Relaxed structures from a DFT study of the etch step HBr(g) → Br (on 2 Sr) + H (on 1 O) (HBr splitting its H-Br bond, starting over Sr and O) on hydroxylated tetragonal SrTiO3(001), SrO-ended, with 3.3 OH that bridge two Sr and 3.3 lattice OH per nm²

They can include metastable forms and reference structures, such as a clean host or a free molecule. Learned potentials proposed many of the starting structures, and made any amorphous part.

A slab (BrH17O64Sr24Ti16), relaxed in r2SCAN+rVV10 with the first 52 atoms held:
122
Lattice="11.0046 0 0 0 11.0046 0 0 0 27.5" pbc="T T F"
H 7.202 3.811 6.001
H 1.052 4.454 6.001
H 1.699 9.312 6
H 6.559 9.95 6.001
O 7.132 3.881 6.954
O 1.125 4.382 6.954
O 1.627 9.383 6.953
O 6.628 9.88 6.954
H 2.567 8.441 7.75
H 5.689 10.823 7.749
H 8.071 2.937 7.75
H 0.185 5.322 7.752
O 5.189 0.32 8.47
O 8.568 2.433 8.471
O 10.689 5.822 8.472
O 3.065 7.939 8.47
Sr 2.659 0.046 8.571
O 10.838 0.168 8.592
O 2.918 2.586 8.591
Sr 0.096 2.71 8.569
Sr 5.461 2.849 8.569
Sr 2.797 5.41 8.571
Sr 8.16 5.549 8.572
O 5.336 5.67 8.591
O 8.421 8.091 8.593
Sr 5.598 8.211 8.57
Sr 10.963 8.352 8.569
Sr 8.299 10.91 8.571
O 6.912 4.096 10.231
O 1.341 4.164 10.23
O 1.41 9.598 10.231
O 6.843 9.667 10.232
Ti 10.989 0.018 10.427
O 6.875 1.38 10.446
Ti 2.769 2.735 10.428
O 9.629 4.127 10.438
Ti 5.487 5.519 10.428
O 1.373 6.882 10.445
Ti 8.273 8.237 10.431
O 4.128 9.629 10.438
Ti 5.491 0.014 10.511
O 1.373 1.379 10.488
Ti 8.268 2.739 10.513
O 4.128 4.127 10.488
Ti 10.993 5.516 10.512
O 6.875 6.882 10.488
Ti 2.765 8.243 10.513
O 9.63 9.63 10.49
O 4.135 1.363 10.721
O 9.615 1.387 10.721
O 4.112 6.889 10.72
O 9.636 6.866 10.723
Sr 2.751 0.056 12.432
Sr 0.02 2.755 12.439
Sr 5.491 2.811 12.438
O 2.579 2.897 12.438
O 8.128 2.883 12.383
O 0.178 5.375 12.429
O 5.623 5.384 12.427
Sr 2.794 5.451 12.44
Sr 8.194 5.515 12.44
Sr 5.554 8.211 12.439
Sr 10.95 8.255 12.432
O 8.108 8.427 12.439
O 5.625 10.822 12.428
Sr 8.248 10.985 12.438
O 2.6 8.411 12.454
O 0.188 10.821 12.463
O 9.654 1.347 14.164
O 4.142 1.361 14.161
O 4.104 6.897 14.216
O 9.639 6.858 14.161
Ti 10.995 0.011 14.314
O 6.872 1.375 14.327
O 9.635 4.127 14.339
Ti 5.512 0.037 14.355
O 1.382 1.347 14.408
Ti 8.269 2.741 14.424
O 4.116 4.136 14.364
Ti 5.489 5.517 14.418
Ti 10.973 5.499 14.357
O 6.866 6.895 14.366
Ti 2.751 8.26 14.361
O 9.664 9.618 14.404
Ti 2.727 2.762 14.455
O 6.89 4.12 14.519
O 1.372 6.878 14.464
Ti 8.244 8.28 14.455
O 4.131 9.628 14.471
O 1.332 4.144 14.655
O 1.404 9.606 14.674
O 6.866 9.678 14.656
Sr 2.774 0.084 16.227
O 8.4 2.593 16.247
Sr 10.926 8.235 16.228
O 2.954 2.601 16.277
Sr 5.47 2.866 16.256
Sr 2.824 5.421 16.308
Sr 8.144 5.542 16.255
O 5.407 5.598 16.293
O 8.407 8.056 16.277
Sr 5.582 8.182 16.306
O 10.815 0.187 16.37
O 5.279 0.373 16.389
O 10.637 5.732 16.39
Sr 0.004 2.738 16.487
O 3.026 7.974 16.468
Sr 8.267 11.001 16.493
H 0.203 5.312 17.128
H 2.509 8.496 17.127
H 0.282 10.725 17.102
H 5.694 10.805 17.128
H 7.847 3.164 17.475
O 1.39 9.62 17.796
O 1.195 4.5 17.907
O 6.5 9.81 17.909
O 7.265 3.755 18.099
H 1.316 9.696 18.75
H 1.056 4.436 18.854
H 6.56 9.945 18.856
H 7.549 3.473 18.978
Br 9.561 1.454 19.098

A slab (BrH17O64Sr24Ti16), relaxed in r2SCAN+rVV10 with the first 52 atoms held:
122
Lattice="11.0046 0 0 0 11.0046 0 0 0 27.5" pbc="T T F"
H 7.202 3.811 6.001
H 1.052 4.454 6.001
H 1.699 9.312 6
H 6.559 9.95 6.001
O 7.132 3.881 6.954
O 1.125 4.382 6.954
O 1.627 9.383 6.953
O 6.628 9.88 6.954
H 2.567 8.441 7.75
H 5.689 10.823 7.749
H 8.071 2.937 7.75
H 0.185 5.322 7.752
O 5.189 0.32 8.47
O 8.568 2.433 8.471
O 10.689 5.822 8.472
O 3.065 7.939 8.47
Sr 2.659 0.046 8.571
O 10.838 0.168 8.592
O 2.918 2.586 8.591
Sr 0.096 2.71 8.569
Sr 5.461 2.849 8.569
Sr 2.797 5.41 8.571
Sr 8.16 5.549 8.572
O 5.336 5.67 8.591
O 8.421 8.091 8.593
Sr 5.598 8.211 8.57
Sr 10.963 8.352 8.569
Sr 8.299 10.91 8.571
O 6.912 4.096 10.231
O 1.341 4.164 10.23
O 1.41 9.598 10.231
O 6.843 9.667 10.232
Ti 10.989 0.018 10.427
O 6.875 1.38 10.446
Ti 2.769 2.735 10.428
O 9.629 4.127 10.438
Ti 5.487 5.519 10.428
O 1.373 6.882 10.445
Ti 8.273 8.237 10.431
O 4.128 9.629 10.438
Ti 5.491 0.014 10.511
O 1.373 1.379 10.488
Ti 8.268 2.739 10.513
O 4.128 4.127 10.488
Ti 10.993 5.516 10.512
O 6.875 6.882 10.488
Ti 2.765 8.243 10.513
O 9.63 9.63 10.49
O 4.135 1.363 10.721
O 9.615 1.387 10.721
O 4.112 6.889 10.72
O 9.636 6.866 10.723
Sr 2.751 0.051 12.432
Sr 0.042 2.757 12.441
Sr 5.463 2.808 12.444
O 2.586 2.902 12.435
O 8.115 2.897 12.402
O 0.171 5.373 12.427
O 5.643 5.365 12.433
Sr 2.787 5.453 12.444
Sr 8.198 5.541 12.445
Sr 5.552 8.217 12.442
Sr 10.956 8.255 12.432
O 2.6 8.411 12.445
O 8.102 8.421 12.436
O 5.626 10.83 12.426
Sr 8.246 10.964 12.44
O 0.19 10.82 12.454
O 9.65 1.352 14.141
O 4.131 1.357 14.161
O 4.108 6.895 14.19
O 9.644 6.87 14.159
Ti 10.985 0.019 14.305
O 6.872 1.385 14.319
O 9.627 4.125 14.332
Ti 5.521 0.039 14.363
O 1.379 1.35 14.395
Ti 8.255 2.752 14.355
O 4.12 4.13 14.372
Ti 5.479 5.526 14.43
Ti 10.97 5.487 14.365
O 6.872 6.892 14.376
Ti 2.747 8.262 14.353
O 9.663 9.621 14.386
Ti 2.739 2.754 14.459
O 1.377 6.874 14.457
Ti 8.253 8.268 14.458
O 4.135 9.625 14.463
O 1.33 4.146 14.648
O 6.911 4.102 14.591
O 6.866 9.683 14.649
O 1.409 9.602 14.652
Sr 2.773 0.074 16.219
Sr 10.937 8.234 16.216
O 10.836 0.162 16.349
O 8.5 2.489 16.263
O 2.922 2.594 16.284
Sr 5.461 2.888 16.33
Sr 2.811 5.434 16.305
O 5.362 5.642 16.279
Sr 8.121 5.554 16.329
O 8.418 8.091 16.283
Sr 5.57 8.195 16.302
O 5.277 0.373 16.383
O 10.636 5.733 16.382
Sr 0.056 2.716 16.52
O 3.021 7.981 16.454
Sr 8.289 10.943 16.531
H 8.02 2.984 17.05
H 0.199 5.315 17.126
H 2.506 8.499 17.12
H 0.295 10.709 17.093
H 5.689 10.809 17.127
O 1.398 9.607 17.789
O 7.198 3.819 17.895
O 1.194 4.526 17.915
O 6.477 9.807 17.918
H 1.313 9.684 18.743
H 7.498 3.516 18.758
H 1.051 4.486 18.862
H 6.523 9.939 18.867
Br 9.654 1.365 19.088

A slab (BrH17O64Sr24Ti16), relaxed in r2SCAN+rVV10 with the first 52 atoms held:
122
Lattice="11.0046 0 0 0 11.0046 0 0 0 27.5" pbc="T T F"
H 7.202 3.811 6.001
H 1.052 4.454 6.001
H 1.699 9.312 6
H 6.559 9.95 6.001
O 7.132 3.881 6.954
O 1.125 4.382 6.954
O 1.627 9.383 6.953
O 6.628 9.88 6.954
H 2.567 8.441 7.75
H 5.689 10.823 7.749
H 8.071 2.937 7.75
H 0.185 5.322 7.752
O 5.189 0.32 8.47
O 8.568 2.433 8.471
O 10.689 5.822 8.472
O 3.065 7.939 8.47
Sr 2.659 0.046 8.571
O 10.838 0.168 8.592
O 2.918 2.586 8.591
Sr 0.096 2.71 8.569
Sr 5.461 2.849 8.569
Sr 2.797 5.41 8.571
Sr 8.16 5.549 8.572
O 5.336 5.67 8.591
O 8.421 8.091 8.593
Sr 5.598 8.211 8.57
Sr 10.963 8.352 8.569
Sr 8.299 10.91 8.571
O 6.912 4.096 10.231
O 1.341 4.164 10.23
O 1.41 9.598 10.231
O 6.843 9.667 10.232
Ti 10.989 0.018 10.427
O 6.875 1.38 10.446
Ti 2.769 2.735 10.428
O 9.629 4.127 10.438
Ti 5.487 5.519 10.428
O 1.373 6.882 10.445
Ti 8.273 8.237 10.431
O 4.128 9.629 10.438
Ti 5.491 0.014 10.511
O 1.373 1.379 10.488
Ti 8.268 2.739 10.513
O 4.128 4.127 10.488
Ti 10.993 5.516 10.512
O 6.875 6.882 10.488
Ti 2.765 8.243 10.513
O 9.63 9.63 10.49
O 4.135 1.363 10.721
O 9.615 1.387 10.721
O 4.112 6.889 10.72
O 9.636 6.866 10.723
Sr 2.704 0.032 12.436
Sr 8.298 0 12.442
Sr 0.053 2.728 12.435
Sr 5.472 2.8 12.436
O 2.601 2.915 12.42
O 8.109 2.896 12.423
O 0.113 5.358 12.421
O 5.672 5.352 12.422
Sr 2.774 5.456 12.435
Sr 8.213 5.5 12.442
Sr 5.501 8.212 12.428
Sr 11.003 8.294 12.448
O 2.628 8.428 12.422
O 0.138 10.823 12.426
O 5.658 10.833 12.444
O 8.084 8.446 12.476
O 9.64 1.404 14.138
O 4.13 6.899 14.139
O 4.162 1.369 14.167
O 9.607 6.906 14.171
O 1.404 1.369 14.316
O 4.112 4.134 14.335
O 1.386 6.857 14.306
Ti 8.254 8.254 14.331
Ti 11.001 0.015 14.437
O 6.905 1.362 14.406
Ti 2.769 2.726 14.411
Ti 8.269 2.729 14.36
O 9.606 4.161 14.409
Ti 5.475 5.502 14.421
Ti 10.986 5.519 14.371
O 6.884 6.881 14.385
Ti 2.715 8.221 14.368
Ti 5.508 10.995 14.371
O 4.127 9.633 14.471
O 9.598 9.638 14.467
O 6.898 4.077 14.61
O 1.314 4.158 14.616
O 1.396 9.576 14.624
O 6.858 9.64 14.687
O 10.937 0.229 16.237
Sr 5.451 8.134 16.219
Sr 2.701 0.084 16.286
O 2.905 2.622 16.257
Sr 0.122 2.701 16.334
Sr 5.447 2.85 16.303
Sr 2.773 5.355 16.32
Sr 8.166 5.487 16.305
O 5.319 5.617 16.258
O 5.262 0.331 16.419
O 8.591 2.485 16.375
O 10.733 5.866 16.359
O 2.956 7.851 16.363
O 8.4 7.977 16.42
Sr 8.355 10.979 16.392
Sr 10.969 8.472 16.536
H 8.06 2.945 17.12
H 0.191 5.345 17.099
H 2.59 8.421 17.132
H 7.925 8.493 17.112
H 5.717 10.743 17.083
O 6.641 9.587 17.75
O 7.122 3.821 17.9
O 1.076 4.397 17.909
O 1.892 9.479 17.881
H 6.957 9.642 18.657
H 1.555 9.521 18.779
H 7.208 3.742 18.852
H 0.994 4.477 18.861
Br 9.652 9.809 19.03
